Relaxed structures: amorphous Hf75Si16Al9 oxynitride with 50% N

A learned potential made each cell by melting and quenching, and DFT then relaxed it at 0 K.

A cell of the glass, with its volume free (Al4Hf29N30O31Si6), relaxed in r2SCAN+rVV10:
100
Lattice="10.6881 0 0 0 10.6881 0 0 0 10.6881" pbc="T T T"
Hf 6.53 5.24 0.061
N 2.624 5.981 0.114
Si 4.088 2.683 0.288
O 8.151 3.742 0.469
Si 9.046 6.817 0.456
Hf 9.231 10.2 0.451
N 10.548 6.031 0.679
N 4.113 9.259 0.682
N 5.203 1.54 0.784
Hf 1.978 10.103 0.819
O 6.831 9.402 0.889
O 8.567 1.254 1.206
Hf 1.429 4.655 1.152
N 1.614 8.196 1.21
N 9.254 8.295 1.407
O 3.037 3.185 1.544
N 7.824 6.105 1.491
Hf 3.625 7.348 1.545
N 0.207 0.094 1.614
Hf 6.872 2.423 1.576
N 10.588 3.339 1.844
O 5.915 4.209 2.002
Al 9.061 4.619 2.087
Hf 4.989 10.527 2.076
Hf 7.294 7.997 2.395
O 3.075 0.507 2.458
Hf 0.232 7.406 2.525
O 1.723 5.796 2.834
Hf 10.089 1.53 2.886
O 8.273 3.203 2.976
N 5.034 6.542 3.146
O 6.309 1.376 3.151
N 3.113 8.557 3.32
N 9.818 5.705 3.417
Si 5.512 4.918 3.468
Hf 2.959 2.386 3.55
N 6.153 9.482 3.592
O 1.156 1.19 3.98
O 4.223 4.008 4.075
O 0.317 8.743 4.102
Al 7.008 0.256 4.34
N 8.847 0.59 4.295
N 8.177 7.888 4.314
Hf 2.065 9.881 4.399
Hf 0.666 4.915 4.597
N 6.759 4.719 4.698
Hf 3.705 7.283 4.747
O 10.011 3.073 4.808
O 3.834 1.139 4.88
Hf 7.898 2.773 4.918
Hf 8.512 6 4.951
Al 6.623 8.567 5.141
N 1.922 3.279 5.168
Hf 9.468 9.494 5.34
N 2.207 6.03 5.525
N 6.538 1.334 5.793
Hf 0.537 1.9 5.891
O 5.185 8.052 5.941
N 2.588 8.747 6.025
Si 4.867 1.456 6.138
N 10.236 5.766 6.142
O 0.559 10.584 6.08
Hf 3.299 4.394 6.289
N 7.587 9.562 6.354
O 4.822 3.042 6.663
N 8.197 3.71 6.718
O 7.694 6.464 6.924
Hf 1.134 7.251 6.874
Hf 6.299 4.751 6.961
O 9.508 1.371 7.178
N 4.582 5.753 7.164
N 10.09 8.595 7.205
N 4.602 0.253 7.314
Hf 4.096 8.903 7.456
Hf 6.632 0.159 7.743
O 1.345 1.816 7.849
Si 8.571 2.54 7.869
Hf 9.256 5.402 8.019
Hf 8.03 8.228 8.086
O 2.653 4.126 8.223
Hf 10.63 10.433 8.195
O 0.387 6.193 8.536
N 2.745 7.54 8.492
N 6.057 8.995 8.638
O 7.431 1.774 8.714
O 9.535 3.509 8.815
O 6.94 4.778 8.833
Si 2.014 2.804 8.949
O 8.77 9.837 9.137
Hf 3.911 5.869 9.169
N 8.529 6.826 9.539
O 1.082 9.55 9.665
O 10.215 0.951 9.828
O 3.098 1.974 9.845
Hf 1.272 7.318 10.003
O 1.038 3.424 10.102
O 4.739 4.045 10.286
Al 5.613 8.676 10.388
N 5.24 6.841 10.586
Hf 9.865 2.682 10.675

A cell of the glass, with its volume free (Al3Hf30N31O30Si6), relaxed in r2SCAN+rVV10:
100
Lattice="10.7457 0 0 0 10.7457 0 0 0 10.7457" pbc="T T T"
N 0.286 6.374 0.169
Al 4.227 7.731 0.181
Si 1.026 7.978 0.152
N 6.899 2.683 0.27
Hf 2.214 5.371 0.327
O 2.337 0.93 0.424
N 6.055 6.903 0.393
N 3.856 9.447 0.801
O 4.043 4.048 0.865
Si 5.179 10.442 1.366
N 3.55 6.538 1.521
Hf 2.896 2.55 1.613
N 1.193 3.973 1.588
Hf 10.005 5.003 1.637
N 9.088 2.862 1.766
N 1.213 8.667 1.752
N 6.578 9.556 1.755
Si 7.334 2.99 1.892
Al 6.826 7.652 1.948
Hf 10.225 1.121 2.045
O 6.713 4.55 1.973
N 9.35 9.84 1.987
Hf 2.423 10.331 2.144
O 8.703 6.911 2.27
N 4.385 0.931 2.38
Hf 4.748 5.276 2.636
O 1.357 1.246 2.757
N 0.755 6.384 3.017
Hf 2.549 7.451 3.053
Hf 10.224 8.242 3.131
N 6.873 2.206 3.345
N 3.514 3.458 3.424
Hf 7.666 10.329 3.387
N 6.108 6.772 3.507
O 9.275 4.595 3.627
Hf 1.616 4.656 3.685
N 9.303 0.894 3.812
N 3.121 9.329 3.756
Hf 4.91 2.171 4.065
Hf 8.152 6.172 4.142
N 3.325 5.906 4.152
N 8.033 8.558 4.33
Hf 8.662 2.762 4.492
O 5.811 9.998 4.494
O 10.623 9.354 4.793
Si 4.18 9.97 4.858
O 9.975 6.848 5.073
O 3.89 0.827 5.267
O 10.619 2.576 5.372
Hf 5.996 7.943 5.376
Hf 10.342 0.498 5.627
O 5.346 3.906 5.553
N 1.392 4.687 5.674
Hf 3.597 4.955 5.967
O 7.459 6.547 5.983
N 8.353 1.307 6.133
Hf 9.056 8.369 6.178
N 4.255 8.985 6.212
N 8.157 3.924 6.325
O 5.031 6.427 6.599
Hf 0.687 6.358 6.697
N 1.286 0.9 7.005
Hf 0.893 3.191 7.022
N 3.081 3.121 7.119
Hf 6.565 4.989 7.059
O 7.106 8.764 7.088
Hf 3.354 0.976 7.249
O 1.446 8.327 7.164
Si 8.547 2.588 7.275
N 9.615 10.062 7.269
O 2.666 6.17 7.362
Hf 7.441 0.033 7.545
O 5.491 0.693 7.675
O 9.786 7.246 7.662
Hf 3.453 7.995 7.724
O 0.164 5.021 8.064
Hf 0.736 9.889 8.141
O 9.953 2.688 8.196
N 7.678 1.977 8.603
O 2.937 10.097 8.629
Si 3.639 3.492 8.692
N 5.29 4.003 8.827
N 7.337 5.97 8.755
O 3.688 1.867 9.208
O 4.825 8.075 9.198
Hf 9.563 6.121 9.348
Hf 6.854 7.904 9.28
Hf 5.842 1.969 9.418
O 7.513 9.953 9.433
O 2.45 4.232 9.478
N 0.254 9.162 9.981
O 2.475 7.46 10.134
Al 3.497 0.045 10.177
Hf 8.903 2.626 10.203
O 8.631 7.761 10.292
Hf 6.601 4.955 10.457
O 5.238 0.447 10.598
N 8.808 4.681 10.606
O 9.819 0.91 10.702
Hf 9.141 9.699 10.695

A cell of the glass, with its volume free (Al3Hf29N31O30Si7), relaxed in r2SCAN+rVV10:
100
Lattice="10.7517 0 0 0 10.7517 0 0 0 10.7517" pbc="T T T"
O 7.38 3.386 0.23
N 10.214 9.555 0.369
O 4.516 1.588 0.531
O 5.678 5.608 0.492
N 7.856 7.161 0.504
Si 8.716 2.553 0.626
O 2.204 10.173 0.644
Hf 5.392 10.397 0.902
N 1.367 7.267 1.029
O 9.696 3.8 1.057
Hf 7.78 5.258 1.235
Hf 9.856 7.61 1.163
Si 0.611 3.419 1.312
N 4.224 8.579 1.287
N 0.587 1.672 1.623
N 7.326 10.293 1.722
Hf 9.555 10.593 1.871
O 8.525 1.708 1.997
Hf 5.213 6.833 2.029
Hf 2.191 8.981 2.263
Al 1.599 6.044 2.412
Hf 4.011 2.052 2.464
O 9.379 5.959 2.462
O 5.838 2.853 2.567
N 1.259 4.251 2.678
N 4.988 0.362 2.901
O 3.449 6.216 2.927
N 9.138 8.736 2.92
N 6.717 5.425 2.974
Si 7.486 9.163 3.003
Hf 6.923 1.25 3.236
N 0.592 10.238 3.246
Si 0.871 1.187 3.303
N 6.227 8.103 3.255
N 1.407 7.437 3.715
N 2.471 1.547 3.846
O 3.173 9.489 4.022
O 7.939 3.077 4.131
O 3.9 3.665 4.079
Hf 5.895 3.99 4.255
Hf 8.554 5.594 4.294
Si 2.84 6.762 4.442
N 7.29 10.293 4.371
Hf 10.511 8.656 4.472
Hf 1.895 3.566 4.637
Hf 5.16 9.202 4.57
N 0.109 1.974 4.665
Al 2.801 0.153 4.968
Al 9.34 2.811 5.155
O 5.961 2.118 5.321
O 9.393 7.098 5.25
N 4.149 7.365 5.318
O 2.239 5.517 5.352
N 9.751 4.543 5.626
N 6.92 5.137 5.748
O 4.368 0.108 5.939
Si 7.775 9.857 5.939
N 9.505 9.758 6.024
N 6.56 8.599 6.197
Hf 5.822 6.683 6.439
O 1.125 7.785 6.398
O 1.739 10.711 6.411
Si 5.576 1.17 6.572
O 1.732 3.051 6.668
Hf 0.36 1.543 6.935
Hf 10.479 6.077 6.852
N 6.924 0.204 7.069
N 9.049 2.256 7.054
Hf 7.932 4.066 7.246
O 4.353 5.517 7.329
Hf 2.828 6.84 7.318
Hf 0.192 9.265 7.533
O 3.803 8.689 7.717
N 4.719 1.682 7.934
N 1.317 5.441 8.043
Hf 3.281 0.125 8.061
O 8.869 5.531 8.088
O 9.957 7.721 8.114
Hf 6.004 9.186 8.247
N 10.384 0.234 8.423
N 6.303 7.088 8.513
Hf 8.414 0.658 8.589
O 6.466 3.987 8.6
Hf 2.301 3.469 8.712
N 1.882 1.49 8.84
O 7.901 9.303 8.95
O 1.715 9.54 9.01
Hf 4.991 5.622 9.344
Hf 8.299 7.279 9.252
N 3.214 6.687 9.497
O 4.026 3.823 9.639
N 4.641 10.039 9.636
Hf 5.586 2.438 9.703
O 6.878 0.946 9.898
Hf 1.197 5.936 10.079
Hf 3.211 8.653 10.152
Hf 0.712 0.382 10.263
O 9.444 1.592 10.296
O 10.027 6.39 10.265
N 1.326 3.959 10.571

A cell of the glass, with its volume free (Al4Hf29N30O31Si6), relaxed in r2SCAN+rVV10:
100
Lattice="10.7278 0 0 0 10.7278 0 0 0 10.7278" pbc="T T T"
N 1.718 8.049 0.184
N 1.141 5.371 0.291
N 4.17 5.983 0.616
Hf 8.141 6.755 0.757
N 9.767 8.226 0.837
Hf 2.905 4.302 0.947
O 8.719 0.401 1.039
O 0.951 0.261 1.075
Hf 10.022 3.976 1.119
Hf 7.384 1.778 1.253
O 3.253 2.161 1.34
Hf 3.635 8.132 1.341
N 6.826 5.582 1.825
O 7.301 8.403 1.768
Hf 0.445 7.087 1.944
Si 5.179 5.718 2.003
O 8.393 3.264 2.053
N 9.556 5.741 2.144
N 0.718 2.782 2.195
Hf 8.981 9.579 2.285
O 4.49 9.697 2.318
Si 0.89 1.086 2.531
Hf 4.093 0.906 2.612
O 6.2 1.024 2.606
O 4.604 4.288 2.623
O 2.077 8.103 2.799
O 1.755 5.496 2.895
N 4.621 7.013 3.004
O 10.349 0.386 3.334
N 2.249 0.523 3.44
Hf 8.03 5.099 3.426
Hf 6.229 8.327 3.521
O 10.301 8.303 3.497
N 7.845 9.71 3.949
Hf 1.016 3.86 3.952
O 2.943 3.439 4.249
Hf 3 6.404 4.297
Al 4.713 3.827 4.412
Hf 1.428 9.42 4.363
O 4.758 1.788 4.495
O 9.836 4.567 4.481
N 7.407 6.856 4.479
Hf 6.669 0.504 4.666
N 8.042 1.911 4.753
O 6.504 4.223 4.867
O 0.835 2.188 5.146
N 5.519 9.403 5.318
Hf 9.804 1.068 5.414
O 4.378 5.377 5.423
N 2.453 7.914 5.418
Hf 8.934 8.527 5.406
Hf 2.822 1.702 5.48
O 1.521 5.171 5.709
N 10.621 9.73 5.708
N 2.505 10.518 6.065
Hf 6.408 6.248 6.232
Hf 7.557 3.143 6.305
Hf 10.23 5.037 6.38
O 9.564 3.008 6.506
O 9.915 6.983 6.495
Hf 3.835 8.919 6.477
N 8.102 10.401 6.496
Al 6.566 9.436 6.941
N 7.532 7.906 7.007
N 3.423 2.864 7.062
N 7.928 5.127 7.241
O 4.91 7.222 7.356
Hf 1.038 10.038 7.45
N 6.302 2.062 7.51
Hf 2.538 4.6 7.53
N 10.306 0.874 7.551
N 0.591 4.127 7.939
O 5.238 9.903 7.98
Si 9.031 10.5 7.953
Al 10.253 2.574 8.241
Hf 8.866 7.219 8.348
O 2.825 9.185 8.316
N 9.849 9.13 8.627
O 8.511 2.818 8.698
Hf 4.559 2.561 8.809
O 5.289 4.72 8.759
Si 7.255 1.744 8.89
O 2.809 6.258 8.876
O 0.23 6.636 8.98
O 7.937 0.286 9.086
Hf 7.31 4.565 9.22
Si 4.106 9.88 9.211
O 1.168 0.163 9.329
Hf 4.964 6.77 9.387
Al 0.069 4.825 9.525
N 3.792 0.772 9.63
N 7.096 6.707 9.625
N 2.924 3.481 9.802
Si 1.604 6.684 9.916
O 0.076 2.825 10.074
N 6.485 2.465 10.234
N 9.094 5.069 10.219
N 4.522 8.624 10.276
Hf 2.034 1.625 10.394
Hf 0.26 9.456 10.466

A cell of the glass, with its volume free (Al4Hf29N30O31Si6), relaxed in r2SCAN+rVV10:
100
Lattice="10.8005 0 0 0 10.8005 0 0 0 10.8005" pbc="T T T"
Si 6.413 9.759 0.006
Hf 3.42 3.179 0.238
O 5.844 8.214 0.209
N 9.917 0.8 0.366
N 8.273 3.437 0.601
O 5.137 4.236 0.672
O 9.543 7.225 0.704
N 3.485 6.906 1.103
Hf 8.106 1.306 1.293
O 2.305 10.209 1.32
O 10.553 3.797 1.393
Hf 5.547 6.514 1.377
N 6.785 10.594 1.391
O 4.206 1.756 1.74
Hf 0.2 0.088 2.007
N 2.856 4.141 2.031
Al 5.654 0.842 2.36
Hf 8.06 4.308 2.466
Hf 10.154 7.125 2.553
Al 2.997 0.487 2.667
N 1.406 1.494 2.831
Hf 1.069 3.563 2.802
N 6.92 2.34 2.938
N 6.27 5.197 2.858
N 9.178 0.517 2.985
N 0.737 5.807 3.013
Hf 2.686 6.125 2.951
Hf 4.654 3.675 3.056
O 5.497 7.776 3.055
N 0.012 9.051 3.142
O 4.593 10.487 3.108
O 8.547 6.23 3.25
O 9.471 3.715 3.954
O 2.502 7.841 4.053
N 3.821 5.098 4.315
Si 1.295 8.951 4.343
N 2.362 10.293 4.32
Hf 8.489 1.829 4.353
Hf 6.76 6.733 4.394
N 3.902 2.299 4.538
Hf 4.239 8.999 4.485
Hf 9.38 9.856 4.779
N 1.179 3.431 4.933
O 10.401 0.924 5.184
Hf 1.849 1.268 5.249
Si 10.437 3.968 5.321
N 8.146 8.242 5.291
N 7.523 0.582 5.509
O 5.149 7.389 5.51
N 0.247 8.743 5.693
Hf 3.186 3.944 5.839
O 7.125 5.342 5.826
O 5.27 10.146 5.775
Hf 5.319 1.499 5.934
O 10.242 5.417 5.988
O 9.542 2.959 6.33
Hf 9.617 7.233 6.493
O 5.268 3.594 6.589
N 3.042 8.768 6.726
N 3.459 1.082 6.797
Al 10.068 1.082 6.96
O 2.831 5.701 6.97
Hf 7.194 9.943 7.01
O 0.991 0.503 7.143
Si 6.427 4.665 7.139
Hf 4.166 7.146 7.215
N 9.26 10.188 7.243
N 1.794 3.336 7.492
Hf 1.209 9.171 7.614
O 0.554 7.12 7.841
Hf 4.199 10.172 7.756
N 6.014 0.687 7.851
O 5.7 8.548 7.901
Al 9.149 3.453 8.023
O 5.713 5.907 8.02
N 7.438 3.929 8.251
Hf 1.461 5.06 8.341
N 8.651 7.106 8.3
Hf 2.28 1.643 8.487
N 9.718 1.799 8.668
O 10.306 4.493 9.016
N 2.499 10.215 9.048
Hf 6.883 7.396 9.175
Hf 9.366 10.543 9.337
Si 5.493 1.174 9.4
N 4.155 2.182 9.401
O 3.438 7.512 9.358
O 10.779 9.1 9.488
N 7.624 9.512 9.61
Hf 10.209 7.175 9.67
O 3.045 4.902 9.784
N 4.984 10.434 10.082
Hf 6.748 3.893 10.207
O 6.699 1.779 10.32
O 1.57 2.509 10.324
O 1.212 6.403 10.283
Si 2.834 6.403 10.446
Hf 10.365 2.812 10.493
O 6.87 5.955 10.642
Hf 3.348 9.344 10.641

A cell of the glass, with its volume free (Al3Hf30N31O30Si6), relaxed in r2SCAN+rVV10:
100
Lattice="10.795 0 0 0 10.795 0 0 0 10.795" pbc="T T T"
Hf 9.327 9.421 0.079
O 3.092 3.077 0.18
N 4.565 7.668 0.54
O 5.986 2.166 0.576
O 2.95 10.385 0.582
N 0.411 2.457 0.653
N 9.249 4.666 0.694
N 1.595 5.869 0.96
Al 5.487 3.862 1.122
Hf 8.285 6.454 1.266
N 10.106 7.74 1.27
Si 6.015 8.302 1.252
Si 9.916 3.263 1.423
Hf 7.266 0.668 1.543
Hf 1.944 3.655 1.682
O 8.609 2.269 1.76
Hf 3.395 6.414 1.789
O 5.699 9.861 1.754
O 8.899 10.201 1.942
O 6.882 4.377 2.241
N 4.234 4.555 2.28
N 6.571 7.145 2.323
Hf 3.633 9.704 2.263
N 10.782 3.997 2.67
Hf 0.277 6.07 2.681
O 1.228 10.478 2.907
N 3.083 7.962 3.083
O 9.012 6.263 3.213
Hf 10.375 9.339 3.162
N 2.308 2.491 3.317
N 6.851 1.053 3.429
Hf 7.613 2.951 3.556
N 2.034 5.315 3.652
N 3.669 0.199 3.834
Si 2.077 0.857 3.795
Hf 6.215 5.8 3.778
O 0.427 7.684 4.071
Hf 3.732 4.005 4.326
O 9.439 2.538 4.384
Hf 0.642 3.35 4.535
N 9.229 10.021 4.72
Hf 5.316 1.041 4.772
N 5.654 3.12 4.773
O 7.705 4.668 4.808
Hf 2.479 6.989 4.8
N 4.448 5.923 4.871
N 1.054 1.111 5.152
O 10.655 5.109 5.268
Hf 9.026 6.257 5.298
N 6.99 7.23 5.345
Hf 9.797 0.999 5.62
O 2.345 3.597 5.869
Hf 7.723 9.139 5.859
O 5.793 10.111 5.868
O 3.798 1.162 6.322
N 3.554 8.023 6.435
O 7.937 1.744 6.499
Hf 7.231 3.755 6.63
Hf 5.262 6.755 6.586
N 9.4 7.922 6.628
O 0.057 2.807 6.712
O 1.531 6.41 6.772
Hf 3.884 9.971 6.816
Hf 1.977 1.832 6.939
N 8.77 5.053 7.227
Hf 0.398 4.791 7.311
N 5.808 4.9 7.364
O 1.902 10.316 7.385
O 9.923 0.183 7.498
Hf 10.736 9.137 7.829
O 7.652 9.919 7.785
Al 2.647 7.211 7.898
O 6.429 7.73 8.227
Hf 8.529 6.916 8.265
Hf 8.205 1.094 8.417
N 4.144 2.956 8.552
O 1.741 4.011 8.634
Si 4.649 4.591 8.573
N 4.005 6.199 8.552
O 7.34 3.032 8.762
O 4.28 9.746 8.77
O 6.109 0.878 8.855
N 10.378 5.633 9.038
N 1.782 1.506 9.139
N 1.603 8.189 9.076
Hf 6.327 9.674 9.237
O 9.723 2.227 9.345
N 9.701 8.201 9.297
Si 2.689 2.94 9.434
Hf 8.92 4.255 9.549
Al 5.728 2.477 9.577
Hf 2.241 10.163 9.608
O 7.688 5.942 9.946
Hf 5.639 6.611 9.894
Si 0.286 1.481 10.065
N 0.128 10.545 10.112
N 5.418 4.569 10.193
O 7.912 0.065 10.299
Hf 0.455 6.934 10.321
N 7.162 8.367 10.788
